Relaxed structures from a DFT study of Al(CH3CH(CH2)CH3)I adsorbed on Al/Sc-terminated Al3Sc(111)

They can include metastable forms and reference structures, such as a clean host or a free molecule. Learned potentials proposed many of the starting structures, and made any amorphous part.

A slab (Al49C4H9ISc16), relaxed in rev-vdW-DF2 with the first 32 atoms held:
79
Lattice="11.5808 0 0 -5.7904 10.0292 0 0 0 25" pbc="T T F"
Sc 0 0 6
Al 2.895 0 6
Sc 5.79 0 6
Al 8.686 0 6
Al -1.448 2.507 6
Al 1.448 2.507 6
Al 4.343 2.507 6
Al 7.238 2.507 6
Sc -2.895 5.015 6
Al 0 5.015 6
Sc 2.895 5.015 6
Al 5.79 5.015 6
Al -4.343 7.522 6
Al -1.448 7.522 6
Al 1.448 7.522 6
Al 4.343 7.522 6
Al 1.448 0.836 8.364
Al 4.343 0.836 8.364
Al 7.238 0.836 8.364
Al 10.133 0.836 8.364
Sc 0 3.343 8.364
Al 2.895 3.343 8.364
Sc 5.79 3.343 8.364
Al 8.686 3.343 8.364
Al -1.448 5.85 8.364
Al 1.448 5.85 8.364
Al 4.343 5.85 8.364
Al 7.238 5.85 8.364
Sc -2.895 8.358 8.364
Al 0 8.358 8.364
Sc 2.895 8.358 8.364
Al 5.79 8.358 8.364
Sc 2.895 1.675 10.708
Sc 8.688 1.671 10.706
Sc 0.004 6.681 10.705
Sc 5.781 6.688 10.702
Al -4.347 9.177 10.747
Al -0.001 1.696 10.774
Al 5.792 1.689 10.802
Al -1.414 4.16 10.762
Al 1.421 4.165 10.769
Al 4.364 4.182 10.754
Al 7.208 4.164 10.765
Al -2.896 6.724 10.769
Al 2.89 6.726 10.778
Al -1.454 9.182 10.791
Al 1.444 9.196 10.803
Al 4.314 9.182 10.788
Sc -2.883 5.008 13.049
Sc 0.02 0.001 13.126
Sc 2.901 5.019 13.071
Al -2.921 9.9 13.076
Al -1.421 2.529 13.239
Al 1.45 2.523 13.182
Al 4.404 2.602 13.174
Al 7.265 2.559 13.19
Al 5.801 5.015 13.236
Al -1.464 7.467 13.206
Al 1.491 7.523 13.204
Al 7.248 7.499 13.211
Al 2.926 9.992 13.198
Sc 5.768 0.016 13.265
Al 0.003 4.984 13.258
Al 4.338 7.528 13.269
Al 3.703 1.088 15.25
H -5.014 9.678 15.392
H -0.136 1.073 16.05
I 0.217 10.022 16.23
C 0.376 0.135 16.314
H 1.936 2.391 16.55
H -3.092 8.665 16.622
H 5.427 9.468 16.738
C 2.505 1.477 16.802
C 1.545 0.369 17.277
H 3.187 1.751 17.627
C -3.518 9.08 17.554
H -4.204 8.325 17.968
H 1.098 0.714 18.23
H -2.689 9.218 18.264

A slab (Al49C4H9ISc16), relaxed in rev-vdW-DF2 with the first 32 atoms held:
79
Lattice="11.5808 0 0 -5.7904 10.0292 0 0 0 25" pbc="T T F"
Sc 0 0 6
Al 2.895 0 6
Sc 5.79 0 6
Al 8.686 0 6
Al -1.448 2.507 6
Al 1.448 2.507 6
Al 4.343 2.507 6
Al 7.238 2.507 6
Sc -2.895 5.015 6
Al 0 5.015 6
Sc 2.895 5.015 6
Al 5.79 5.015 6
Al -4.343 7.522 6
Al -1.448 7.522 6
Al 1.448 7.522 6
Al 4.343 7.522 6
Al 1.448 0.836 8.364
Al 4.343 0.836 8.364
Al 7.238 0.836 8.364
Al 10.133 0.836 8.364
Sc 0 3.343 8.364
Al 2.895 3.343 8.364
Sc 5.79 3.343 8.364
Al 8.686 3.343 8.364
Al -1.448 5.85 8.364
Al 1.448 5.85 8.364
Al 4.343 5.85 8.364
Al 7.238 5.85 8.364
Sc -2.895 8.358 8.364
Al 0 8.358 8.364
Sc 2.895 8.358 8.364
Al 5.79 8.358 8.364
Sc 2.891 1.674 10.705
Al 5.805 1.688 10.741
Sc 8.683 1.671 10.703
Sc -0.004 6.696 10.709
Sc 5.79 6.701 10.705
Al -0.018 1.699 10.758
Al -1.428 4.17 10.766
Al 1.43 4.178 10.807
Al 4.347 4.189 10.79
Al 7.2 4.166 10.775
Al -2.897 6.732 10.77
Al 2.892 6.689 10.811
Al -4.325 9.185 10.765
Al -1.473 9.181 10.766
Al 1.469 9.182 10.777
Al 4.308 9.179 10.778
Sc 5.777 0.018 13.089
Sc 11.573 0.005 13.072
Al 4.466 2.552 13.068
Sc -2.898 5.03 13.057
Al 1.332 2.516 13.171
Al 7.257 2.524 13.233
Al 10.119 2.526 13.231
Al -0.056 5.012 13.184
Al 5.833 5.026 13.198
Al 1.456 7.577 13.21
Al 4.331 7.558 13.219
Al -2.915 10.017 13.168
Sc 2.895 4.988 13.279
Al -1.465 7.544 13.271
Al -4.328 7.553 13.264
Al 2.881 10.019 13.261
Al 2.993 2.629 15.245
H 5.068 0.44 15.514
H 5.791 2.689 16.335
I 2.857 5.12 16.276
H 2.696 0.429 16.49
C 4.855 0.723 16.578
C 3.413 1.257 16.633
H 6.9 1.42 16.905
C 5.868 1.796 16.978
H -1.458 8.693 17.071
H 0.261 9.086 17.331
C -0.766 9.479 17.409
H 3.214 1.681 17.633
H 5.692 2.116 18.018
H -0.974 9.682 18.472

A slab (Al49C4H9ISc16), relaxed in rev-vdW-DF2 with the first 32 atoms held:
79
Lattice="11.5808 0 0 -5.7904 10.0292 0 0 0 25" pbc="T T F"
Sc 0 0 6
Al 2.895 0 6
Sc 5.79 0 6
Al 8.686 0 6
Al -1.448 2.507 6
Al 1.448 2.507 6
Al 4.343 2.507 6
Al 7.238 2.507 6
Sc -2.895 5.015 6
Al 0 5.015 6
Sc 2.895 5.015 6
Al 5.79 5.015 6
Al -4.343 7.522 6
Al -1.448 7.522 6
Al 1.448 7.522 6
Al 4.343 7.522 6
Al 1.448 0.836 8.364
Al 4.343 0.836 8.364
Al 7.238 0.836 8.364
Al 10.133 0.836 8.364
Sc 0 3.343 8.364
Al 2.895 3.343 8.364
Sc 5.79 3.343 8.364
Al 8.686 3.343 8.364
Al -1.448 5.85 8.364
Al 1.448 5.85 8.364
Al 4.343 5.85 8.364
Al 7.238 5.85 8.364
Sc -2.895 8.358 8.364
Al 0 8.358 8.364
Sc 2.895 8.358 8.364
Al 5.79 8.358 8.364
Sc 2.889 1.677 10.722
Sc 8.694 1.667 10.696
Sc -0.005 6.691 10.713
Sc 5.785 6.695 10.713
Al 0.001 1.71 10.769
Al 5.787 1.704 10.804
Al -1.43 4.174 10.767
Al 1.411 4.168 10.767
Al 4.364 4.178 10.763
Al 7.218 4.183 10.754
Al -2.897 6.724 10.778
Al 2.887 6.732 10.772
Al -4.32 9.182 10.763
Al -1.457 9.19 10.787
Al 1.443 9.191 10.779
Al 4.309 9.175 10.767
Al 7.361 2.485 13.107
Sc 2.882 5.02 13.067
Sc 8.67 5.01 13.109
Sc 5.783 10.024 13.057
Sc 5.782 0.028 13.237
Al -1.406 2.527 13.202
Al 1.401 2.528 13.246
Al 4.223 2.514 13.197
Al 5.768 4.977 13.174
Al -4.339 7.536 13.237
Al -1.495 7.507 13.206
Al 1.482 7.523 13.198
Al -2.944 9.975 13.175
Al 2.927 9.972 13.175
Al -0.017 5.003 13.26
Al 4.329 7.523 13.27
Al 5.884 2.316 15.247
H 8.512 4.259 15.433
H 7.686 5.707 16.137
I -0.058 9.788 16.207
C 8.273 4.806 16.374
H 8.515 2.046 16.61
H 5.552 4.469 16.574
C 6.089 3.534 16.814
H -2.347 5.119 16.812
C 7.516 3.855 17.307
C 8.34 2.59 17.557
H 5.523 3.05 17.63
H 9.326 2.833 17.983
H 7.827 1.902 18.245
H 7.413 4.385 18.274

A slab (Al49C4H9ISc16), relaxed in rev-vdW-DF2 with the first 32 atoms held:
79
Lattice="11.5808 0 0 -5.7904 10.0292 0 0 0 25" pbc="T T F"
Sc 0 0 6
Al 2.895 0 6
Sc 5.79 0 6
Al 8.686 0 6
Al -1.448 2.507 6
Al 1.448 2.507 6
Al 4.343 2.507 6
Al 7.238 2.507 6
Sc -2.895 5.015 6
Al 0 5.015 6
Sc 2.895 5.015 6
Al 5.79 5.015 6
Al -4.343 7.522 6
Al -1.448 7.522 6
Al 1.448 7.522 6
Al 4.343 7.522 6
Al 1.448 0.836 8.364
Al 4.343 0.836 8.364
Al 7.238 0.836 8.364
Al 10.133 0.836 8.364
Sc 0 3.343 8.364
Al 2.895 3.343 8.364
Sc 5.79 3.343 8.364
Al 8.686 3.343 8.364
Al -1.448 5.85 8.364
Al 1.448 5.85 8.364
Al 4.343 5.85 8.364
Al 7.238 5.85 8.364
Sc -2.895 8.358 8.364
Al 0 8.358 8.364
Sc 2.895 8.358 8.364
Al 5.79 8.358 8.364
Sc 2.89 1.676 10.702
Sc 8.683 1.672 10.702
Sc -0.003 6.695 10.705
Sc 5.79 6.701 10.703
Al -0.018 1.699 10.757
Al 5.804 1.684 10.752
Al -1.429 4.169 10.762
Al 1.431 4.178 10.799
Al 4.348 4.188 10.791
Al 7.199 4.165 10.776
Al -2.897 6.733 10.77
Al 2.893 6.692 10.807
Al -4.324 9.186 10.765
Al -1.468 9.186 10.774
Al 1.464 9.188 10.782
Al 4.307 9.181 10.779
Sc 5.778 0.018 13.135
Sc 11.574 0.006 13.073
Al 4.447 2.549 13.083
Sc -2.9 5.029 13.056
Al 1.342 2.511 13.166
Al 7.256 2.528 13.229
Al 10.12 2.527 13.229
Al -0.062 5.006 13.173
Al 5.827 5.025 13.199
Al -1.47 7.537 13.25
Al 1.459 7.58 13.185
Al 4.335 7.56 13.214
Al -2.918 10.026 13.169
Sc 2.89 4.994 13.27
Al -4.329 7.555 13.264
Al 2.886 10.021 13.259
Al 2.973 2.654 15.265
H 5.456 0.85 15.411
H -2.508 9.625 15.888
H -0.088 9.186 16.023
I 2.758 5.191 16.235
C 5.314 0.158 16.273
C 3.844 0.109 16.694
C 3.259 1.518 16.879
H 5.949 0.572 17.074
H 2.269 1.456 17.369
H 3.897 2.107 17.566
H -1.695 8.277 17.814
C -2.101 9.291 17.961
H -3.16 9.195 18.244
H -1.566 9.752 18.807

A slab (Al49C4H9ISc16), relaxed in rev-vdW-DF2 with the first 32 atoms held:
79
Lattice="11.5808 0 0 -5.7904 10.0292 0 0 0 25" pbc="T T F"
Sc 0 0 6
Al 2.895 0 6
Sc 5.79 0 6
Al 8.686 0 6
Al -1.448 2.507 6
Al 1.448 2.507 6
Al 4.343 2.507 6
Al 7.238 2.507 6
Sc -2.895 5.015 6
Al 0 5.015 6
Sc 2.895 5.015 6
Al 5.79 5.015 6
Al -4.343 7.522 6
Al -1.448 7.522 6
Al 1.448 7.522 6
Al 4.343 7.522 6
Al 1.448 0.836 8.364
Al 4.343 0.836 8.364
Al 7.238 0.836 8.364
Al 10.133 0.836 8.364
Sc 0 3.343 8.364
Al 2.895 3.343 8.364
Sc 5.79 3.343 8.364
Al 8.686 3.343 8.364
Al -1.448 5.85 8.364
Al 1.448 5.85 8.364
Al 4.343 5.85 8.364
Al 7.238 5.85 8.364
Sc -2.895 8.358 8.364
Al 0 8.358 8.364
Sc 2.895 8.358 8.364
Al 5.79 8.358 8.364
Sc 2.887 1.676 10.718
Sc 8.693 1.667 10.699
Sc -0.005 6.691 10.713
Sc 5.784 6.695 10.713
Al 0 1.71 10.77
Al 5.787 1.705 10.805
Al -1.429 4.174 10.769
Al 1.411 4.168 10.766
Al 4.362 4.177 10.759
Al 7.22 4.183 10.753
Al -2.897 6.725 10.778
Al 2.886 6.733 10.773
Al -4.319 9.181 10.764
Al -1.457 9.19 10.788
Al 1.443 9.192 10.78
Al 4.309 9.175 10.768
Al 7.36 2.489 13.115
Sc 2.883 5.021 13.065
Sc 8.675 5.014 13.112
Sc 5.783 10.025 13.058
Sc 5.783 0.03 13.241
Al -1.407 2.53 13.21
Al 1.401 2.529 13.244
Al 4.22 2.512 13.186
Al 5.767 4.975 13.157
Al -4.338 7.539 13.234
Al -1.491 7.513 13.202
Al 1.481 7.525 13.201
Al -2.944 9.977 13.176
Al 2.926 9.973 13.176
Al -0.015 5.005 13.262
Al 4.329 7.524 13.27
Al 5.86 2.333 15.246
H 8.31 4.231 15.45
H 6.087 5.409 15.83
H -3.09 5.917 16.092
I -0.063 9.822 16.221
C 8.114 4.905 16.314
C 6.626 4.92 16.668
C 6.067 3.499 16.847
H 8.719 4.496 17.141
H 5.059 3.546 17.302
H 6.692 2.936 17.566
H 6.775 6.802 17.77
C 6.389 5.78 17.914
H 5.315 5.851 18.145
H 6.895 5.344 18.79
